Relaxed structures: P21/m Ir4Si5(001) on P63/mmc Ru(0001)

2 cells of Ir4Si5(001) on 7 of Ru(0001), with [1-10] along [5-4-10]; the film is strained by +4.9% and −1.1% in the plane and −0.6% along its normal. The learned potential PET-MAD placed the film on the substrate, for up to three pairs of terminations. DFT then relaxed up to 6 Å on each side of the interface, with the rest of the substrate held and the rest of the film rigid, and the same atoms of each slab alone.

The interface (16 Ir, 42 Ru and 20 Si atoms), relaxed in r2SCAN+rVV10:
78
Lattice="-1.3496 7.0126 0 -5.3983 -4.6751 0 0 0 38.4" pbc="T T F"
Ru -5.397 -3.118 7.663
Ru -4.048 -0.78 7.663
Ru -1.349 -0.78 7.663
Ru -5.397 1.557 7.663
Ru -2.698 1.557 7.663
Ru -4.048 3.895 7.663
Ru -1.349 3.895 7.663
Ru -5.398 -1.558 9.715
Ru -2.699 -1.558 9.715
Ru -4.049 0.779 9.715
Ru -1.349 0.78 9.715
Ru -5.398 3.117 9.715
Ru -2.699 3.117 9.715
Ru -1.349 5.455 9.715
Ru -5.399 -3.118 11.866
Ru -4.049 -0.78 11.866
Ru -1.35 -0.78 11.866
Ru -5.399 1.557 11.866
Ru -2.7 1.557 11.866
Ru -4.049 3.895 11.866
Ru -1.35 3.895 11.866
Ru -5.401 -1.555 14.001
Ru -2.714 -1.558 14.005
Ru -4.062 0.775 14.021
Ru -1.362 0.773 13.998
Ru -5.402 3.099 13.994
Ru -2.704 3.108 14.019
Ru -1.345 5.456 14.001
Ru -5.403 -3.133 16.079
Ru -1.357 -0.807 16.102
Ru -2.716 1.541 16.123
Ru -4.071 3.892 16.114
Ru -1.364 3.916 16.122
Ru -4.056 -0.766 16.16
Ru -5.373 1.552 16.173
Ru -1.266 0.687 18.138
Ru -5.554 -1.643 18.158
Ru -2.646 -1.622 18.216
Ru -5.409 3.168 18.206
Ru -2.717 3.176 18.192
Ru -1.374 5.507 18.265
Ru -4.032 0.861 18.419
Si -4.245 -1.031 19.842
Si -2.138 1.63 20.009
Si -2.4 4.494 20.28
Si -5.184 2.2 20.36
Ir -0.689 -0.254 20.984
Ir -3.227 -2.65 21.156
Ir -0.671 2.953 21.21
Ir -3.694 0.582 21.361
Si -5.963 0.486 22.229
Si -3.083 2.773 22.309
Si -5.188 -3.048 22.995
Si -2.516 -0.711 23.032
Ir -1.327 3.398 23.934
Ir -4.327 4.112 23.897
Ir -1.657 6.483 23.854
Ir -4.045 1.03 23.994
Si -4.481 -1.169 24.858
Si -1.8 1.201 24.852
Si -5.212 2.406 25.551
Si -2.513 4.743 25.551
Ir -3.393 -2.423 26.66
Ir -0.694 -0.086 26.66
Ir -3.67 0.628 26.714
Ir -0.971 2.965 26.714
Si -5.931 0.511 27.248
Si -3.232 2.848 27.248
Si -5.098 -3.179 28.28
Si -2.399 -0.842 28.28
Si -4.219 1.262 29.01
Si -1.52 3.6 29.01
Ir -3.888 3.605 29.351
Ir -1.189 5.942 29.351
Ir -5.704 -2.481 30.421
Ir -3.005 -0.143 30.421
Si -5.305 -0.212 30.792
Si -2.606 2.125 30.792

The strained slab of P21/m Ir4Si5(001) alone (16 Ir and 20 Si atoms), relaxed in r2SCAN+rVV10:
36
Lattice="-1.3496 7.0126 0 -5.3983 -4.6751 0 0 0 25.6" pbc="T T F"
Si -1.731 1.106 7.203
Si -4.61 -1.024 7.668
Si -5.116 2.325 8.129
Si -2.462 4.625 8.124
Ir -3.506 0.684 8.724
Ir -1.059 2.806 8.726
Ir -3.301 -2.542 8.786
Ir -0.574 -0.238 8.751
Si -5.85 0.4 9.85
Si -3.173 2.765 9.975
Si -5.243 -3.048 10.589
Si -2.528 -0.692 10.587
Ir -4.08 1.009 11.51
Ir -1.311 3.404 11.511
Ir -4.348 4.121 11.505
Ir -1.653 6.458 11.489
Si -1.809 1.185 12.429
Si -4.487 -1.173 12.453
Si -5.226 2.405 13.132
Si -2.527 4.742 13.132
Ir -3.408 -2.424 14.241
Ir -0.708 -0.086 14.241
Ir -3.684 0.627 14.295
Ir -0.985 2.965 14.295
Si -5.945 0.51 14.829
Si -3.246 2.848 14.829
Si -5.112 -3.18 15.861
Si -2.413 -0.842 15.861
Si -4.233 1.261 16.591
Si -1.534 3.599 16.591
Ir -3.902 3.604 16.932
Ir -1.203 5.942 16.932
Ir -5.718 -2.481 18.003
Ir -3.019 -0.144 18.003
Si -5.319 -0.213 18.373
Si -2.62 2.125 18.373

The interface (16 Ir, 42 Ru and 20 Si atoms), relaxed in r2SCAN+rVV10:
78
Lattice="-1.3496 7.0126 0 -5.3983 -4.6751 0 0 0 38.4" pbc="T T F"
Ru -5.397 -3.118 7.668
Ru -4.048 -0.78 7.668
Ru -1.349 -0.78 7.668
Ru -5.397 1.557 7.668
Ru -2.698 1.557 7.668
Ru -4.048 3.895 7.668
Ru -1.349 3.895 7.668
Ru -5.398 -1.558 9.72
Ru -2.699 -1.558 9.72
Ru -4.049 0.779 9.72
Ru -1.349 0.78 9.72
Ru -5.398 3.117 9.72
Ru -2.699 3.117 9.72
Ru -1.349 5.455 9.72
Ru -5.399 -3.118 11.872
Ru -4.049 -0.78 11.872
Ru -1.35 -0.78 11.872
Ru -5.399 1.557 11.872
Ru -2.7 1.557 11.872
Ru -4.049 3.895 11.872
Ru -1.35 3.895 11.872
Ru -5.412 -1.559 14.025
Ru -2.704 -1.558 14.011
Ru -4.056 0.79 14.044
Ru -1.363 0.775 14.025
Ru -5.408 3.103 13.993
Ru -2.699 3.116 14.004
Ru -1.347 5.457 14.022
Ru -5.389 -3.137 16.113
Ru -4.052 -0.766 16.131
Ru -1.349 -0.798 16.134
Ru -4.057 3.863 16.076
Ru -1.385 3.927 16.135
Ru -5.431 1.542 16.185
Ru -2.697 1.586 16.155
Ru -2.727 -1.613 18.109
Ru -5.411 -1.531 18.136
Ru -1.349 0.819 18.189
Ru -5.362 3.123 18.178
Ru -4.012 0.746 18.301
Ru -2.757 3.15 18.264
Ru -1.351 5.463 18.471
Si -5.181 -0.264 20.245
Ir -5.214 -2.954 20.311
Ir -2.328 -0.487 20.304
Si -2.362 2.019 20.308
Si -1.411 6.424 21
Si -4.245 4.22 21.06
Si -3.388 0.465 22.149
Si -0.705 2.803 22.176
Ir -5.654 0.363 22.62
Ir -2.997 2.724 22.597
Ir -4.591 -3.604 22.878
Ir -1.876 -1.266 22.868
Si -4.095 -1.442 23.863
Si -1.411 0.903 23.867
Si -4.838 2.135 24.582
Si -2.139 4.471 24.581
Ir -4.989 -3.146 25.531
Ir -2.29 -0.809 25.531
Ir -5.294 -0.065 25.485
Ir -2.595 2.272 25.485
Si -4.105 4.017 26.419
Si -1.406 6.354 26.419
Si -3.494 0.586 27.117
Si -0.795 2.923 27.117
Ir -5.736 0.447 28.166
Ir -3.037 2.784 28.166
Ir -4.639 -3.548 28.357
Ir -1.94 -1.211 28.357
Si -4.206 -1.321 28.797
Si -1.507 1.017 28.797
Si -4.701 1.984 29.832
Si -2.002 4.322 29.832
Si -5.335 -2.745 30.638
Si -2.636 -0.407 30.638
Ir -4.98 -0.429 30.735
Ir -2.281 1.908 30.735

The strained slab of P21/m Ir4Si5(001) alone (16 Ir and 20 Si atoms), relaxed in r2SCAN+rVV10:
36
Lattice="-1.3496 7.0126 0 -5.3983 -4.6751 0 0 0 24" pbc="T T F"
Ir -5.349 -2.823 6.777
Ir -2.643 -0.481 6.777
Si -4.981 -0.513 6.875
Si -2.29 1.833 6.875
Si -4.297 4.151 7.603
Si -1.601 6.492 7.618
Si -3.451 0.442 8.692
Si -0.749 2.783 8.692
Ir -5.722 0.341 9.121
Ir -3.019 2.674 9.123
Ir -4.619 -3.645 9.357
Ir -1.932 -1.319 9.357
Si -4.168 -1.45 10.375
Si -1.464 0.882 10.372
Si -4.893 2.118 11.085
Si -2.196 4.454 11.086
Ir -5.05 -3.161 12.029
Ir -2.351 -0.823 12.029
Ir -5.354 -0.08 11.983
Ir -2.655 2.258 11.983
Si -4.166 4.002 12.917
Si -1.467 6.34 12.917
Si -3.554 0.571 13.614
Si -0.855 2.908 13.614
Ir -5.796 0.432 14.664
Ir -3.097 2.77 14.664
Ir -4.7 -3.563 14.855
Ir -2 -1.225 14.855
Si -4.266 -1.336 15.295
Si -1.567 1.002 15.295
Si -4.762 1.97 16.33
Si -2.062 4.307 16.33
Si -5.396 -2.759 17.136
Si -2.697 -0.422 17.136
Ir -5.04 -0.444 17.233
Ir -2.341 1.894 17.233

The interface (16 Ir, 42 Ru and 20 Si atoms), relaxed in r2SCAN+rVV10:
78
Lattice="-1.3496 7.0126 0 -5.3983 -4.6751 0 0 0 38.4" pbc="T T F"
Ru -5.397 -3.118 7.497
Ru -4.048 -0.78 7.497
Ru -1.349 -0.78 7.497
Ru -5.397 1.557 7.497
Ru -2.698 1.557 7.497
Ru -4.048 3.895 7.497
Ru -1.349 3.895 7.497
Ru -5.398 -1.558 9.549
Ru -2.699 -1.558 9.549
Ru -4.049 0.779 9.549
Ru -1.349 0.78 9.549
Ru -5.398 3.117 9.549
Ru -2.699 3.117 9.549
Ru -1.349 5.455 9.549
Ru -5.399 -3.118 11.701
Ru -4.049 -0.78 11.701
Ru -1.35 -0.78 11.701
Ru -5.399 1.557 11.701
Ru -2.7 1.557 11.701
Ru -4.049 3.895 11.701
Ru -1.35 3.895 11.701
Ru -5.405 -1.567 13.847
Ru -2.7 -1.57 13.842
Ru -1.354 0.778 13.844
Ru -5.403 3.118 13.842
Ru -2.713 3.122 13.839
Ru -1.35 5.465 13.844
Ru -4.061 0.789 13.857
Ru -4.022 -0.769 15.941
Ru -1.357 -0.793 15.947
Ru -1.367 3.919 15.943
Ru -5.4 -3.151 15.966
Ru -5.428 1.566 15.997
Ru -2.7 1.582 15.961
Ru -4.078 3.882 15.971
Ru -5.371 -1.515 17.916
Ru -4.098 0.811 18.044
Ru -1.405 0.762 18.014
Ru -2.71 3.173 18.014
Ru -2.626 -1.604 18.068
Ru -5.408 3.091 18.138
Ru -1.34 5.407 18.079
Si -5.696 -2.883 19.888
Si -3.255 -0.365 20.008
Ir -5.59 -0.49 20.312
Ir -2.668 1.874 20.283
Ir -3.229 5.04 21.131
Ir -5.778 2.64 21.261
Si -4.2 -1.995 21.703
Si -1.414 0.311 21.672
Si -5.877 -0.021 22.537
Si -3.146 2.282 22.492
Si -5.037 -3.705 23.431
Si -2.34 -1.39 23.376
Ir -4.588 -1.495 24.031
Ir -1.885 0.811 24.017
Ir -4.873 1.584 24.043
Ir -2.206 3.887 24.038
Si -4.433 3.763 25.175
Si -1.734 6.101 25.175
Si -3.817 0.332 25.871
Si -1.117 2.669 25.871
Ir -4.276 -1.868 26.776
Ir -1.577 0.469 26.776
Ir -5.325 2.068 26.785
Ir -2.626 4.405 26.785
Si -5.782 -0.129 27.724
Si -3.082 2.208 27.724
Si -5.143 -3.593 28.424
Si -2.444 -1.256 28.424
Ir -4.666 -1.418 29.54
Ir -1.967 0.92 29.54
Ir -4.988 1.681 29.51
Ir -2.289 4.019 29.51
Si -4.513 3.859 30.158
Si -1.813 6.197 30.158
Si -3.77 0.274 30.941
Si -1.071 2.612 30.941

The strained slab of P21/m Ir4Si5(001) alone (16 Ir and 20 Si atoms), relaxed in r2SCAN+rVV10:
36
Lattice="-1.3496 7.0126 0 -5.3983 -4.6751 0 0 0 25.6" pbc="T T F"
Si -5.667 -3.019 7.261
Si -3.125 -0.494 7.381
Ir -5.411 -0.751 7.687
Ir -2.549 1.734 7.689
Ir -5.801 2.589 8.806
Ir -3.149 4.991 8.767
Si -4.146 -2.076 9.116
Si -1.419 0.294 9.119
Si -5.962 0.038 9.824
Si -3.251 2.39 9.826
Si -5.111 -3.657 10.894
Si -2.413 -1.317 10.88
Ir -4.671 -1.436 11.403
Ir -1.973 0.902 11.405
Ir -4.947 1.605 11.457
Ir -2.248 3.949 11.46
Si -4.478 3.791 12.574
Si -1.779 6.128 12.574
Si -3.861 0.36 13.27
Si -1.162 2.697 13.27
Ir -4.321 -1.841 14.174
Ir -1.621 0.497 14.174
Ir -5.37 2.096 14.183
Ir -2.671 4.433 14.183
Si -5.826 -0.101 15.122
Si -3.127 2.236 15.122
Si -5.188 -3.566 15.822
Si -2.489 -1.228 15.822
Ir -4.711 -1.39 16.938
Ir -2.012 0.948 16.938
Ir -5.033 1.709 16.909
Ir -2.334 4.047 16.909
Si -4.558 3.887 17.556
Si -1.858 6.225 17.556
Si -3.815 0.302 18.339
Si -1.116 2.639 18.339
